Relaxed point defects in Ba5BeB2N6 (I4/mmm)

Each is one defect in a periodic cell, named by the atoms that it adds and removes. Nearby atoms may have rearranged, and its site needn't be the most stable one. Unless it was free, the lattice is the bulk crystal's, which may come from another functional.

One Ba vacancy (B10Ba24Be5N30, net moment 2 μB), relaxed in r2SCAN+rVV10:
69
Lattice="-8.0859 -8.0859 0 0 8.0859 8.3412 -20.2149 -4.043 -4.1706" pbc="T T T"
N -24.254 -8.09 -2.656
Ba -26.409 -10.22 -2.226
Ba -22.124 -5.935 -2.226
Ba -18.346 -5.912 -2.248
Ba -22.26 -10.084 -2.088
Ba -14.15 -6.064 -2.085
Ba -10.107 -2.021 -2.085
N -20.212 -4.045 -1.522
N -12.187 -3.985 -1.509
N -26.957 -8.08 -0.008
Ba -24.294 -8.05 -0.029
N -13.526 -8.074 0.008
B -12.178 -8.081 0.002
Ba -16.229 -8.029 -0.035
N -24.264 -5.387 -0.008
N -16.166 -5.366 0.012
N -8.084 -5.337 -0.003
Be -20.217 -4.041 0
B -16.17 -4.02 0.008
Be -12.149 -4.023 0.012
B -8.091 -3.994 0.002
Be -4.043 -4.043 0
N -16.173 -2.675 0.008
N -8.098 -2.646 0.008
N -13.497 0.001 0.008
B -12.152 -0.001 0.008
N -10.806 -0.006 0.012
N -2.748 -0.002 -0.003
N -20.224 -4.034 1.528
N -12.125 -4.046 1.533
Ba -9.985 -6.187 1.951
Ba -22.271 -6.058 2.054
Ba -10.101 -2.056 2.117
Ba -22.226 -2.032 2.078
Ba -18.2 -1.987 2.054
Ba -14.15 -2.021 2.085
Ba -6.075 -2.011 2.092
Ba -10.107 2.021 2.085
Ba -6.03 2.015 2.117
Ba -18.316 2.144 2.219
N -16.175 0.003 2.638
N -8.077 -0.009 2.643
N -17.495 -4.037 4.158
B -16.149 -4.041 4.163
N -14.803 -4.044 4.163
N -20.203 -1.397 4.163
N -12.128 -1.368 4.163
B -20.21 -0.049 4.169
Be -16.151 -0.02 4.159
B -12.13 -0.023 4.163
Be -8.084 -0.002 4.17
B -4.043 0 4.171
N -20.217 1.295 4.173
N -12.135 1.323 4.158
N -4.037 1.344 4.179
N -17.466 4.045 4.173
B -16.123 4.038 4.169
N -14.775 4.031 4.163
Ba -12.072 3.986 4.205
Ba -4.007 4.007 4.2
N -1.344 4.037 4.179
B 0 4.043 4.171
N -16.114 -0.058 5.68
N -8.088 0.002 5.693
Ba -6.041 6.041 6.259
Ba -9.955 1.869 6.418
Ba -6.177 1.892 6.397
Ba -1.892 6.177 6.397
N -4.047 4.047 6.826
